Relaxed structures from a DFT study of Te on P's site at the intrinsic stacking fault on (111) in InP (F-43m)

They can include metastable forms, forms that only their symmetry keeps from distorting, and reference structures, such as a clean host or a free molecule. Many lattices were held, and may come from another functional. Learned potentials proposed many of the starting structures, and made any amorphous part.

A periodic cell with the fault and a point defect at one site (96 In, 95 P and 1 Te atoms, charge +1), relaxed in r2SCAN:
192
Lattice="12.6145 -7.283 0 0 14.566 0 0 0 27.4822" pbc="T T T"
P 6.301 -3.638 2.556
P 10.512 -3.641 2.559
P 0.001 0 2.562
P 4.206 0 2.559
P 8.41 0 2.565
P 2.104 3.641 2.559
P 6.315 3.645 2.556
P 10.513 3.64 2.559
P 0.001 7.275 2.556
P 4.205 7.283 2.565
P 8.41 7.283 2.559
P 2.103 10.924 2.559
In 8.404 -4.852 3.397
In 2.104 -1.215 3.408
In 6.307 -1.213 3.414
In 10.512 -1.215 3.414
In 0.001 2.429 3.408
In 4.212 2.431 3.397
In 8.412 2.428 3.414
In 2.104 6.068 3.414
In 6.309 6.07 3.414
In 10.512 6.068 3.408
In 0.001 9.703 3.398
In 4.204 9.711 3.414
P 8.393 -4.846 5.974
P 2.104 -1.215 5.987
P 6.305 -1.212 5.992
P 10.511 -1.217 5.993
P 0 2.429 5.987
P 4.222 2.437 5.973
P 8.413 2.428 5.993
P 2.103 6.066 5.992
P 6.31 6.071 5.992
P 10.511 6.068 5.987
P 0 9.691 5.974
P 4.202 9.711 5.993
In 10.493 -6.058 6.801
In 4.206 -2.428 6.842
In 8.407 -2.425 6.842
In 2.122 1.225 6.801
In 6.311 1.215 6.841
In 10.512 1.21 6.842
In 0 4.856 6.842
In 4.208 4.858 6.841
In 8.41 4.855 6.842
In 2.103 8.492 6.842
In 6.304 8.498 6.842
In 0 12.115 6.801
P 10.473 -6.047 9.385
P 4.207 -2.43 9.425
P 8.403 -2.428 9.421
P 2.141 1.236 9.385
P 6.31 1.219 9.421
P 10.515 1.208 9.421
P -0.001 4.858 9.424
P 4.211 4.855 9.421
P 8.407 4.854 9.424
P 2.099 8.491 9.421
P 6.304 8.502 9.421
P 0 12.093 9.385
In 0 0 9.986
In 6.307 -3.642 10.293
In 10.509 -3.627 10.275
In 4.218 -0.005 10.275
In 8.409 0 10.276
In 6.307 3.641 10.293
In 10.501 3.632 10.275
In 2.105 3.656 10.275
In -0.001 7.283 10.293
In 4.205 7.283 10.276
In 8.396 7.278 10.275
In 2.113 10.915 10.275
P 6.301 -3.638 12.876
P 10.497 -3.591 12.863
Te 0 0 12.861
P 4.256 -0.012 12.863
P 8.41 0 12.858
P 6.314 3.645 12.876
P 10.476 3.603 12.863
P 2.118 3.692 12.863
P 0 7.276 12.876
P 4.205 7.283 12.858
P 8.358 7.271 12.863
P 2.139 10.885 12.863
In 8.385 -2.403 13.746
In 6.341 1.223 13.746
In 10.503 1.18 13.746
In 4.23 4.879 13.746
In 2.111 8.463 13.746
In 6.273 8.506 13.746
In 10.276 -5.933 13.832
In 4.209 -2.43 13.766
In 2.337 1.349 13.831
In 0 4.86 13.766
In 8.405 4.853 13.766
In 0 11.866 13.832
P 4.203 -2.427 16.336
P 8.405 -2.424 16.323
P 6.313 1.216 16.322
P 10.512 1.208 16.323
P 0 4.853 16.337
P 4.21 4.859 16.322
P 8.412 4.856 16.337
P 2.103 8.491 16.323
P 6.302 8.499 16.323
P 10.489 -6.056 16.368
P 2.126 1.227 16.368
P 0.001 12.111 16.368
In 6.309 -3.643 17.19
In 10.505 -3.617 17.211
In 0.001 0 17.161
In 4.23 -0.006 17.211
In 8.41 0 17.191
In 6.307 3.64 17.189
In 10.496 3.623 17.211
In 2.111 3.665 17.211
In 0 7.284 17.19
In 4.205 7.283 17.191
In 8.385 7.277 17.211
In 2.12 10.905 17.211
P 0 -0.001 19.734
P 6.308 -3.642 19.758
P 10.51 -3.637 19.772
P 4.211 -0.001 19.772
P 8.41 0 19.759
P 2.105 3.646 19.772
P 6.308 3.641 19.758
P 10.51 3.636 19.772
P 0 7.282 19.758
P 4.205 7.282 19.759
P 8.405 7.282 19.772
P 2.106 10.919 19.772
In 8.407 -4.854 20.623
In 2.101 -1.213 20.612
In 6.313 -1.217 20.624
In 10.513 -1.208 20.624
In 0.001 2.425 20.612
In 4.209 2.429 20.623
In 8.405 2.424 20.624
In 2.103 6.075 20.624
In 6.302 6.066 20.624
In 10.515 6.07 20.612
In 0.001 9.706 20.624
In 4.211 9.707 20.624
P 8.41 -4.855 23.192
P 2.1 -1.213 23.182
P 6.309 -1.215 23.192
P 10.512 -1.213 23.192
P 0.001 2.424 23.182
P 4.207 2.428 23.192
P 8.409 2.426 23.192
P 2.103 6.07 23.192
P 6.307 6.068 23.192
P 10.516 6.071 23.182
P 0.001 9.709 23.192
P 4.207 9.709 23.192
In 10.513 -6.069 24.043
In 4.203 -2.427 24.039
In 8.411 -2.428 24.048
In 2.103 1.213 24.043
In 6.308 1.213 24.048
In 10.512 1.214 24.048
In 0.001 4.852 24.039
In 4.205 4.855 24.048
In 8.413 4.857 24.039
In 2.104 8.497 24.048
In 6.308 8.496 24.048
In 0.001 12.138 24.043
P 10.513 -6.07 26.615
P 4.203 -2.426 26.611
P 8.41 -2.427 26.619
P 2.103 1.213 26.615
P 6.309 1.213 26.619
P 10.513 1.213 26.619
P 0.001 4.852 26.611
P 4.206 4.855 26.619
P 8.413 4.857 26.611
P 2.104 8.496 26.619
P 6.307 8.496 26.619
P 0.001 12.138 26.615
In 6.304 -3.64 27.464
In 10.513 -3.642 27.467
In 0.001 0 27.468
In 4.205 -0.001 27.467
In 8.411 0 27.472
In 2.103 3.641 27.467
In 6.312 3.643 27.464
In 10.513 3.642 27.467
In 0.001 7.278 27.464
In 4.206 7.283 27.472
In 8.411 7.282 27.467
In 2.103 10.925 27.467

A periodic cell with the fault and a point defect at one site (96 In, 95 P and 1 Te atoms, charge +1), relaxed in r2SCAN:
192
Lattice="12.6145 -7.283 0 0 14.566 0 0 0 27.4822" pbc="T T T"
In 10.514 -3.642 0
In 6.306 3.641 0.001
In 2.103 10.927 0
P 6.306 -3.641 2.565
P 10.513 -3.642 2.571
P 0 0 2.566
P 4.204 0 2.567
P 8.408 0.001 2.565
P 2.102 3.641 2.567
P 6.306 3.641 2.571
P 10.513 3.642 2.565
P -0.001 7.281 2.565
P 4.205 7.281 2.565
P 8.41 7.284 2.565
P 2.102 10.926 2.571
In 8.407 -4.855 3.417
In 2.102 -1.212 3.421
In 6.307 -1.214 3.418
In 10.51 -1.213 3.417
In 0.001 2.426 3.421
In 4.203 2.427 3.421
In 8.411 2.428 3.417
In 2.102 6.069 3.418
In 6.309 6.07 3.417
In 10.512 6.069 3.418
In -0.001 9.708 3.417
In 4.205 9.708 3.417
P 8.405 -4.854 5.991
P 2.101 -1.213 5.997
P 6.306 -1.215 5.994
P 10.508 -1.212 5.992
P 0 2.426 5.997
P 4.203 2.426 5.997
P 8.412 2.429 5.992
P 2.101 6.069 5.994
P 6.31 6.07 5.992
P 10.511 6.068 5.994
P -0.001 9.705 5.992
P 4.204 9.705 5.992
In 8.409 -2.428 6.845
In 12.609 -2.426 6.836
In 6.311 1.215 6.837
In 10.511 1.213 6.847
In 4.208 4.857 6.837
In 8.409 4.855 6.845
In 2.102 8.496 6.845
In 6.307 8.496 6.846
In 10.506 8.499 6.836
In -0.001 12.132 6.837
In 4.204 12.133 6.836
In 2.102 1.213 6.851
P 8.41 -2.429 9.423
P 12.603 -2.42 9.413
P 2.102 1.213 9.434
P 6.318 1.217 9.413
P 10.511 1.213 9.424
P 12.612 4.841 9.413
P 4.214 4.863 9.413
P 8.408 4.854 9.423
P 2.102 8.497 9.423
P 6.307 8.495 9.424
P 10.499 8.501 9.413
P 4.206 12.124 9.413
In 4.224 -0.013 10.239
In 2.101 3.664 10.239
In 12.594 7.271 10.238
In 6.311 -3.645 10.277
In 10.511 -3.642 10.279
In 8.413 -0.004 10.279
In 6.307 3.641 10.278
In 10.507 3.639 10.279
In 0 7.287 10.277
In 4.204 7.287 10.279
In 8.406 7.279 10.279
In 2.102 10.923 10.279
P 4.244 -0.023 12.83
P 2.102 3.687 12.83
P 12.575 7.26 12.829
P 6.312 -3.644 12.863
P 10.51 -3.641 12.868
P 8.413 -0.005 12.864
P 6.309 3.642 12.866
P 10.506 3.639 12.864
P 0.001 7.288 12.863
P 4.203 7.287 12.864
P 8.406 7.278 12.864
P 2.102 10.922 12.868
In 2.102 1.213 13.426
In 8.408 -2.428 13.729
In 12.604 -2.418 13.718
In 6.32 1.217 13.718
In 10.512 1.213 13.72
In 12.611 4.842 13.718
In 4.215 4.864 13.718
In 8.41 4.855 13.73
In 2.102 8.495 13.73
In 6.307 8.496 13.72
In 10.499 8.5 13.718
In 4.208 12.124 13.718
P 8.416 -2.43 16.312
P 12.582 -2.388 16.305
Te 2.104 1.214 16.305
P 6.36 1.225 16.305
P 10.514 1.214 16.302
P 12.6 4.807 16.305
P 4.241 4.895 16.305
P 8.406 4.853 16.312
P 2.104 8.504 16.312
P 6.308 8.498 16.302
P 10.463 8.508 16.305
P 4.223 12.09 16.305
In 10.509 -3.637 17.196
In 8.445 -0.011 17.183
In 12.61 0.036 17.184
In 6.315 3.646 17.196
In 10.487 3.619 17.183
In 4.213 7.318 17.183
In 8.378 7.273 17.183
In 2.105 10.919 17.196
In 6.336 10.902 17.184
In 4.44 -0.133 17.274
In 2.105 3.912 17.274
In 12.383 7.149 17.274
P 6.311 -3.641 19.755
P 10.504 -3.635 19.759
P 4.222 -0.008 19.805
P 8.413 -0.001 19.755
P 6.318 3.648 19.759
P 10.511 3.642 19.755
P 2.104 3.661 19.804
P 0.002 7.286 19.755
P 4.206 7.286 19.755
P 8.409 7.282 19.755
P 12.6 7.275 19.804
P 2.104 10.915 19.759
In 12.597 -4.843 20.624
In 10.516 -1.206 20.623
In 4.226 2.44 20.624
In 8.416 2.424 20.623
In 12.609 2.427 20.623
In 6.307 6.077 20.623
In 4.213 9.71 20.623
In 8.407 9.707 20.623
In 2.104 13.331 20.624
In 6.334 -1.227 20.652
In 2.104 6.099 20.652
In 10.488 6.055 20.652
P 8.41 -4.856 23.191
P 2.102 -1.213 23.191
P 6.314 -1.218 23.212
P 10.513 -1.213 23.191
P 0 2.428 23.191
P 4.206 2.429 23.191
P 8.41 2.427 23.191
P 2.102 6.077 23.212
P 6.306 6.07 23.191
P 10.506 6.066 23.212
P -0.001 9.712 23.191
P 4.206 9.712 23.191
In 2.103 1.215 24.049
In 10.511 -6.067 24.053
In 8.418 -2.432 24.059
In 12.612 -2.427 24.054
In 6.309 1.216 24.053
In 10.512 1.215 24.052
In 4.207 4.857 24.054
In 8.402 4.851 24.059
In 2.103 8.507 24.059
In 6.308 8.497 24.052
In 0.001 12.136 24.054
In 4.204 12.137 24.054
P 10.513 -6.068 26.622
P 4.204 -2.427 26.622
P 8.413 -2.429 26.626
P 2.103 1.214 26.619
P 6.307 1.215 26.622
P 10.512 1.214 26.621
P 0 4.854 26.622
P 4.205 4.854 26.622
P 8.407 4.854 26.627
P 2.102 8.501 26.627
P 6.307 8.497 26.621
P 0.001 12.139 26.622
In 6.307 -3.641 27.475
In 0 0.001 27.476
In 4.205 0.001 27.476
In 8.409 0.001 27.475
In 2.103 3.641 27.476
In 10.513 3.642 27.476
In 0 7.283 27.475
In 4.205 7.283 27.476
In 8.41 7.284 27.475

A periodic cell with the fault and a point defect at one site (96 In, 95 P and 1 Te atoms, charge +1), relaxed in r2SCAN:
192
Lattice="12.6145 -7.283 0 0 14.566 0 0 0 27.4822" pbc="T T T"
P 10.496 -3.632 2.54
P 6.324 3.651 2.54
P 2.103 10.905 2.54
P 6.306 -3.642 2.557
P -0.001 -0.001 2.555
P 4.207 -0.001 2.555
P 8.409 0.002 2.558
P 2.103 3.643 2.555
P 10.515 3.641 2.559
P -0.001 7.281 2.557
P 4.207 7.281 2.559
P 8.411 7.285 2.559
In 8.407 -4.855 3.409
In 12.595 -4.844 3.37
In 6.31 -1.215 3.405
In 10.511 -1.212 3.409
In 4.225 2.439 3.37
In 8.413 2.428 3.409
In 2.103 6.071 3.405
In 6.31 6.071 3.409
In 10.511 6.068 3.405
In 0 9.707 3.409
In 4.206 9.708 3.409
In 2.103 13.329 3.37
P 8.409 -4.855 5.989
P 12.575 -4.832 5.955
P 6.318 -1.221 5.987
P 10.511 -1.214 5.989
P 8.409 2.429 5.989
P 4.244 2.45 5.955
P 2.102 6.082 5.987
P 6.308 6.068 5.989
P 10.501 6.062 5.988
P 0.001 9.709 5.989
P 4.204 9.709 5.989
P 2.103 13.306 5.955
In 2.102 1.214 6.549
In 4.224 -2.432 6.84
In 6.32 1.198 6.839
In 10.512 1.214 6.839
In 0.006 4.874 6.84
In 4.197 4.874 6.839
In 12.596 4.852 6.839
In 6.307 8.496 6.839
In 10.5 8.482 6.839
In 8.419 -2.433 6.856
In 8.401 4.85 6.856
In 2.103 8.507 6.856
P 8.414 -2.43 9.433
P 12.578 -2.39 9.421
Te 2.102 1.213 9.418
P 6.357 1.227 9.42
P 10.512 1.214 9.415
P 12.601 4.804 9.421
P 4.241 4.892 9.42
P 8.405 4.853 9.433
P 2.103 8.502 9.433
P 6.307 8.497 9.415
P 10.461 8.51 9.421
P 4.219 12.087 9.421
In 10.506 -3.638 10.325
In 8.443 -0.008 10.304
In 12.605 0.033 10.305
In 6.314 3.645 10.324
In 10.489 3.617 10.304
In 4.214 7.315 10.304
In 8.377 7.275 10.304
In 2.103 10.917 10.325
In 6.332 10.9 10.305
In 4.438 -0.136 10.391
In 2.102 3.911 10.391
In 12.38 7.147 10.391
P 6.311 -3.645 12.881
P 10.513 -3.642 12.895
P 4.227 -0.013 12.927
P 8.414 -0.002 12.881
P 6.306 3.641 12.894
P 10.508 3.639 12.881
P 2.102 3.668 12.927
P -0.001 7.288 12.882
P 4.205 7.288 12.881
P 8.405 7.281 12.881
P 12.591 7.27 12.927
P 2.102 10.926 12.895
In 2.102 1.214 13.725
In 8.408 -2.426 13.753
In 12.597 -2.41 13.774
In 6.331 1.22 13.773
In 10.512 1.214 13.753
In 12.607 4.831 13.774
In 4.222 4.873 13.773
In 8.411 4.856 13.753
In 2.102 8.495 13.753
In 6.307 8.496 13.753
In 10.488 8.503 13.774
In 4.211 12.114 13.774
P 10.507 -6.066 16.341
P 8.408 -2.426 16.327
P 12.61 -2.424 16.341
P 2.102 1.214 16.303
P 6.313 1.217 16.341
P 10.512 1.215 16.327
P 4.21 4.859 16.341
P 8.412 4.857 16.327
P 2.103 8.495 16.327
P 6.307 8.497 16.327
P -0.001 12.133 16.341
P 4.205 12.133 16.341
In 6.311 -3.644 17.19
In 10.507 -3.638 17.194
In 0.002 0.002 17.179
In 4.203 0.002 17.178
In 8.415 -0.001 17.191
In 2.103 3.64 17.178
In 6.313 3.645 17.194
In 10.508 3.639 17.191
In -0.001 7.289 17.19
In 4.206 7.288 17.191
In 8.405 7.282 17.191
In 2.103 10.918 17.194
P 0.003 0.002 19.749
P 4.202 0.002 19.748
P 2.102 3.639 19.748
P 6.308 -3.642 19.758
P 10.511 -3.64 19.761
P 8.411 0 19.759
P 6.308 3.642 19.761
P 10.511 3.641 19.759
P 0 7.284 19.758
P 4.205 7.284 19.759
P 8.408 7.283 19.759
P 2.102 10.924 19.761
In 8.409 -4.855 20.615
In 2.102 -1.212 20.609
In 6.305 -1.212 20.605
In 10.513 -1.213 20.614
In 0.001 2.428 20.609
In 4.204 2.428 20.609
In 8.41 2.428 20.615
In 2.102 6.067 20.606
In 6.307 6.07 20.615
In 10.515 6.071 20.606
In 0 9.711 20.615
In 4.206 9.711 20.614
P 8.409 -4.855 23.186
P 2.103 -1.213 23.182
P 6.305 -1.212 23.177
P 10.512 -1.213 23.186
P 0.001 2.427 23.182
P 4.205 2.428 23.182
P 8.41 2.428 23.186
P 2.103 6.067 23.178
P 6.308 6.07 23.186
P 10.515 6.071 23.178
P 0 9.71 23.186
P 4.206 9.711 23.186
In 10.513 -6.069 24.034
In 4.205 -2.426 24.034
In 8.407 -2.425 24.031
In 2.103 1.214 24.035
In 6.307 1.214 24.034
In 10.512 1.215 24.039
In 0.001 4.855 24.034
In 4.204 4.856 24.034
In 8.414 4.858 24.032
In 2.103 8.493 24.031
In 6.308 8.497 24.039
In 0 12.139 24.034
P 10.512 -6.069 26.609
P 4.206 -2.428 26.608
P 8.404 -2.423 26.605
P 2.103 1.214 26.611
P 6.308 1.214 26.609
P 10.513 1.214 26.613
P 0 4.856 26.608
P 4.206 4.856 26.609
P 8.417 4.859 26.606
P 2.103 8.49 26.606
P 6.308 8.497 26.613
P 0.001 12.138 26.609
In 10.507 -3.637 27.446
In 6.314 3.646 27.446
In 2.103 10.918 27.446
In 6.307 -3.641 27.461
In 0 0 27.457
In 4.207 0 27.457
In 8.41 0.002 27.462
In 2.103 3.643 27.457
In 10.514 3.642 27.462
In 0 7.282 27.461
In 4.206 7.282 27.462
In 8.411 7.285 27.462

A periodic cell with the fault and a point defect at one site (96 In, 95 P and 1 Te atoms, charge +1), relaxed in r2SCAN:
192
Lattice="12.6145 -7.283 0 0 14.566 0 0 0 27.4822" pbc="T T T"
P 6.312 -3.643 2.562
P 10.477 -3.603 2.555
Te 0.001 0.001 2.56
P 4.255 0.012 2.554
P 8.41 0.001 2.551
P 6.304 3.64 2.562
P 10.497 3.593 2.555
P 2.138 3.68 2.555
P 0 7.288 2.562
P 4.205 7.284 2.551
P 8.36 7.295 2.555
P 2.118 10.876 2.554
In 8.403 -4.851 3.448
In 6.341 -1.223 3.434
In 10.505 -1.179 3.434
In 4.212 2.432 3.447
In 8.385 2.405 3.434
In 2.111 6.104 3.434
In 6.274 6.06 3.434
In 0.001 9.703 3.447
In 4.231 9.688 3.434
In 2.337 -1.348 3.527
In 0.001 2.698 3.526
In 10.279 5.935 3.526
P 8.4 -4.849 6.011
P 6.308 -1.214 6.006
P 10.512 -1.21 6.006
P 4.213 2.434 6.011
P 8.407 2.428 6.006
P 2.101 6.073 6.006
P 6.305 6.069 6.006
P -0.001 9.701 6.011
P 4.207 9.711 6.006
P 2.118 -1.222 6.058
P -0.001 2.448 6.057
P 10.495 6.061 6.058
In 10.492 -6.057 6.876
In 4.23 -2.442 6.903
In 8.411 -2.42 6.875
In 2.121 1.226 6.876
In 6.311 1.21 6.874
In 10.505 1.213 6.875
In 8.383 4.842 6.904
In -0.001 4.886 6.903
In 4.203 4.863 6.875
In 2.109 8.496 6.874
In 6.302 8.493 6.875
In -0.001 12.117 6.876
P 10.51 -6.068 9.442
P 8.409 -2.425 9.442
P 2.102 1.215 9.442
P 6.306 1.214 9.442
P 10.509 1.216 9.442
P 4.203 4.857 9.442
P 12.613 4.856 9.442
P 2.102 8.499 9.442
P 6.306 8.497 9.442
P 4.211 -2.431 9.462
P 12.613 -2.418 9.462
P 8.401 4.853 9.462
In 6.315 -3.645 10.314
In 10.509 -3.639 10.308
In -0.001 0.002 10.304
In 4.206 0.003 10.308
In 8.408 0.001 10.308
In 2.104 3.644 10.308
In 6.297 3.638 10.314
In 10.511 3.641 10.308
In -0.001 7.294 10.314
In 4.204 7.284 10.308
In 8.407 7.286 10.308
In 2.101 10.923 10.308
P 6.309 -3.642 12.887
P 10.51 -3.641 12.882
P -0.001 0.001 12.879
P 4.203 0.002 12.882
P 8.408 0.001 12.882
P 2.102 3.642 12.882
P 6.303 3.641 12.887
P 10.512 3.643 12.882
P -0.001 7.288 12.887
P 4.204 7.284 12.882
P 8.409 7.285 12.882
P 2.1 10.925 12.882
In 10.511 -6.069 13.741
In 4.204 -2.427 13.737
In 8.41 -2.426 13.743
In 12.613 -2.426 13.737
In 2.1 1.214 13.741
In 6.306 1.213 13.743
In 10.509 1.216 13.743
In 4.202 4.857 13.743
In 8.408 4.856 13.737
In 12.613 4.857 13.741
In 2.103 8.499 13.743
In 6.306 8.496 13.743
P 10.512 -6.069 16.318
P 4.203 -2.426 16.314
P 8.41 -2.426 16.32
P 2.102 1.214 16.318
P 6.307 1.214 16.32
P 10.511 1.215 16.32
P 0 4.855 16.314
P 4.205 4.857 16.32
P 8.411 4.857 16.314
P 2.103 8.498 16.32
P 6.307 8.497 16.32
P 0 12.14 16.318
In 6.305 -3.639 17.165
In 10.513 -3.64 17.167
In 0 0.001 17.17
In 4.205 0 17.167
In 8.41 0.001 17.171
In 2.102 3.643 17.167
In 6.31 3.644 17.165
In 10.511 3.643 17.167
In 0 7.281 17.165
In 4.205 7.284 17.171
In 8.41 7.283 17.167
In 2.103 10.926 17.167
P 6.302 -3.638 19.739
P 10.512 -3.64 19.742
P 0.001 0.001 19.745
P 4.206 0.001 19.742
P 8.41 0.001 19.745
P 2.103 3.643 19.742
P 6.313 3.645 19.739
P 10.512 3.642 19.742
P 0.001 7.277 19.739
P 4.205 7.284 19.746
P 8.41 7.284 19.742
P 2.103 10.925 19.742
In 8.405 -4.851 20.58
In 2.104 -1.214 20.591
In 6.308 -1.212 20.594
In 10.512 -1.214 20.594
In 0.001 2.43 20.591
In 4.211 2.432 20.58
In 8.411 2.428 20.595
In 2.104 6.069 20.595
In 6.308 6.071 20.594
In 10.512 6.069 20.591
In 0.001 9.705 20.58
In 4.204 9.711 20.594
P 8.395 -4.846 23.156
P 2.105 -1.214 23.17
P 6.308 -1.212 23.173
P 10.512 -1.214 23.173
P 0.001 2.429 23.17
P 4.222 2.437 23.157
P 8.413 2.427 23.173
P 2.105 6.069 23.173
P 6.309 6.071 23.173
P 10.512 6.069 23.17
P 0.001 9.693 23.157
P 4.205 9.711 23.173
In 10.494 -6.058 23.987
In 4.208 -2.428 24.018
In 8.41 -2.425 24.024
In 2.123 1.225 23.987
In 6.311 1.214 24.024
In 10.512 1.212 24.024
In 0.001 4.858 24.018
In 4.207 4.858 24.024
In 8.409 4.855 24.018
In 2.105 8.495 24.024
In 6.306 8.497 24.024
In 0.001 12.117 23.987
P 10.474 -6.046 26.572
P 4.217 -2.434 26.601
P 8.411 -2.427 26.604
P 2.142 1.237 26.572
P 6.309 1.214 26.604
P 10.514 1.215 26.604
P 8.4 4.849 26.601
P 0.001 4.869 26.601
P 4.206 4.855 26.604
P 2.104 8.497 26.604
P 6.309 8.497 26.604
P 0.001 12.094 26.572
In 0.001 0.001 27.171
In 6.318 -3.646 27.468
In 10.521 -3.622 27.454
In 4.218 -0.016 27.454
In 8.411 0.001 27.455
In 6.299 3.636 27.468
In 10.493 3.64 27.454
In 2.096 3.66 27.454
In 0.001 7.294 27.468
In 4.206 7.283 27.455
In 8.399 7.267 27.454
In 2.124 10.922 27.454

A periodic cell with the fault and a point defect at one site (96 In, 95 P and 1 Te atoms, charge +1), relaxed in r2SCAN:
192
Lattice="12.6145 -7.283 0 0 14.566 0 0 0 27.4822" pbc="T T T"
In 10.506 -3.637 0.014
In 8.444 -0.01 0.001
In 12.608 0.035 0.001
In 6.315 3.646 0.014
In 10.487 3.619 0.001
In 4.213 7.317 0.001
In 8.377 7.273 0.001
In 2.103 10.917 0.014
In 6.334 10.902 0.001
In 4.439 -0.135 0.092
In 2.102 3.912 0.093
In 12.38 7.148 0.093
P 6.309 -3.642 2.573
P 10.503 -3.637 2.577
P 4.22 -0.01 2.624
P 8.411 -0.002 2.573
P 6.315 3.646 2.577
P 10.509 3.641 2.573
P 2.101 3.66 2.624
P 0 7.285 2.573
P 4.204 7.285 2.573
P 8.407 7.281 2.573
P 12.597 7.273 2.624
P 2.102 10.914 2.577
In 12.595 -4.845 3.443
In 10.514 -1.207 3.441
In 4.223 2.438 3.443
In 8.413 2.423 3.441
In 12.607 2.426 3.44
In 6.305 6.075 3.441
In 4.211 9.709 3.441
In 8.404 9.706 3.441
In 2.101 13.33 3.443
In 6.332 -1.228 3.471
In 2.102 6.098 3.471
In 10.486 6.054 3.471
P 12.613 -4.855 6.01
P 6.313 -1.218 6.031
P 10.512 -1.214 6.009
P 4.204 2.427 6.009
P 8.408 2.426 6.009
P 12.612 2.428 6.009
P 2.101 6.077 6.031
P 6.305 6.069 6.009
P 10.504 6.065 6.031
P 4.205 9.711 6.009
P 8.409 9.709 6.009
P 2.101 13.351 6.01
In 10.509 -6.068 6.872
In 8.417 -2.433 6.877
In 12.611 -2.427 6.872
In 2.101 1.213 6.867
In 6.308 1.216 6.872
In 10.511 1.213 6.869
In 8.4 4.85 6.877
In 4.207 4.855 6.872
In 2.102 8.506 6.877
In 6.306 8.497 6.869
In -0.001 12.136 6.872
In 4.203 12.136 6.872
P 10.512 -6.068 9.44
P 4.203 -2.428 9.44
P 8.412 -2.429 9.444
P 12.613 -2.429 9.44
P 2.102 1.214 9.436
P 6.306 1.215 9.44
P 10.511 1.214 9.437
P 4.205 4.854 9.44
P 8.406 4.854 9.444
P 2.102 8.5 9.444
P 6.306 8.497 9.437
P 0 12.138 9.44
In 6.306 -3.642 10.298
In 10.513 -3.642 10.304
In 0 0 10.298
In 4.204 0 10.298
In 8.409 0.001 10.297
In 2.102 3.641 10.298
In 6.305 3.641 10.304
In 10.512 3.641 10.297
In -0.001 7.283 10.298
In 4.205 7.283 10.297
In 8.409 7.284 10.297
In 2.102 10.926 10.304
P 6.306 -3.642 12.875
P 10.512 -3.641 12.88
P 0.001 0.001 12.876
P 4.204 0.001 12.875
P 8.41 0.002 12.874
P 2.102 3.641 12.875
P 6.307 3.642 12.88
P 10.513 3.641 12.874
P -0.001 7.283 12.875
P 4.206 7.283 12.874
P 8.409 7.285 12.874
P 2.102 10.925 12.88
In 10.512 -6.07 13.731
In 4.206 -2.427 13.731
In 8.407 -2.426 13.728
In 2.102 1.214 13.732
In 6.307 1.213 13.731
In 10.512 1.214 13.732
In 0.001 4.856 13.731
In 4.204 4.856 13.731
In 8.412 4.857 13.728
In 12.613 4.856 13.731
In 2.102 8.495 13.728
In 6.307 8.497 13.732
P 10.512 -6.068 16.311
P 4.206 -2.427 16.311
P 8.405 -2.423 16.308
P 2.104 1.215 16.313
P 6.309 1.215 16.311
P 10.513 1.215 16.312
P 0.001 4.857 16.311
P 4.206 4.857 16.311
P 8.416 4.859 16.308
P 2.104 8.491 16.308
P 6.309 8.498 16.312
P 0.001 12.139 16.311
In 10.508 -3.637 17.148
In 6.314 3.646 17.148
In 2.104 10.919 17.148
In 6.308 -3.641 17.161
In 0 0 17.158
In 4.207 0 17.158
In 8.411 0.002 17.161
In 2.104 3.644 17.158
In 10.514 3.642 17.161
In 0 7.284 17.161
In 4.207 7.284 17.161
In 8.411 7.285 17.161
P 6.307 -3.641 19.739
P 10.497 -3.631 19.723
P 0 0.001 19.737
P 4.207 0 19.737
P 8.411 0.003 19.739
P 2.104 3.644 19.737
P 10.515 3.642 19.739
P 6.324 3.652 19.724
P 0 7.283 19.739
P 4.208 7.283 19.739
P 8.411 7.286 19.739
P 2.104 10.907 19.723
In 8.408 -4.854 20.591
In 12.597 -4.843 20.553
In 6.311 -1.214 20.584
In 10.512 -1.21 20.59
In 4.225 2.44 20.554
In 8.414 2.429 20.59
In 2.104 6.073 20.584
In 6.31 6.073 20.591
In 10.512 6.069 20.584
In 0 9.709 20.591
In 4.208 9.709 20.59
In 2.104 13.331 20.553
P 12.576 -4.832 23.138
P 4.245 2.451 23.139
P 2.104 13.308 23.138
P 8.411 -4.854 23.171
P 6.319 -1.219 23.167
P 10.513 -1.213 23.171
P 8.411 2.429 23.171
P 2.103 6.083 23.167
P 6.308 6.07 23.171
P 10.502 6.064 23.167
P 0.001 9.712 23.171
P 4.206 9.711 23.171
In 2.103 1.215 23.738
In 4.226 -2.429 24.02
In 8.42 -2.432 24.034
In 6.32 1.199 24.021
In 10.513 1.215 24.023
In 0.009 4.875 24.021
In 4.198 4.874 24.021
In 8.402 4.851 24.034
In 12.596 4.854 24.021
In 2.104 8.508 24.034
In 6.309 8.497 24.023
In 10.501 8.482 24.021
P 8.414 -2.429 26.611
P 12.58 -2.389 26.603
Te 2.103 1.214 26.609
P 6.358 1.225 26.604
P 10.513 1.214 26.6
P 12.6 4.806 26.604
P 4.24 4.893 26.604
P 8.406 4.853 26.611
P 2.103 8.502 26.611
P 6.308 8.497 26.6
P 10.462 8.509 26.604
P 4.221 12.09 26.603
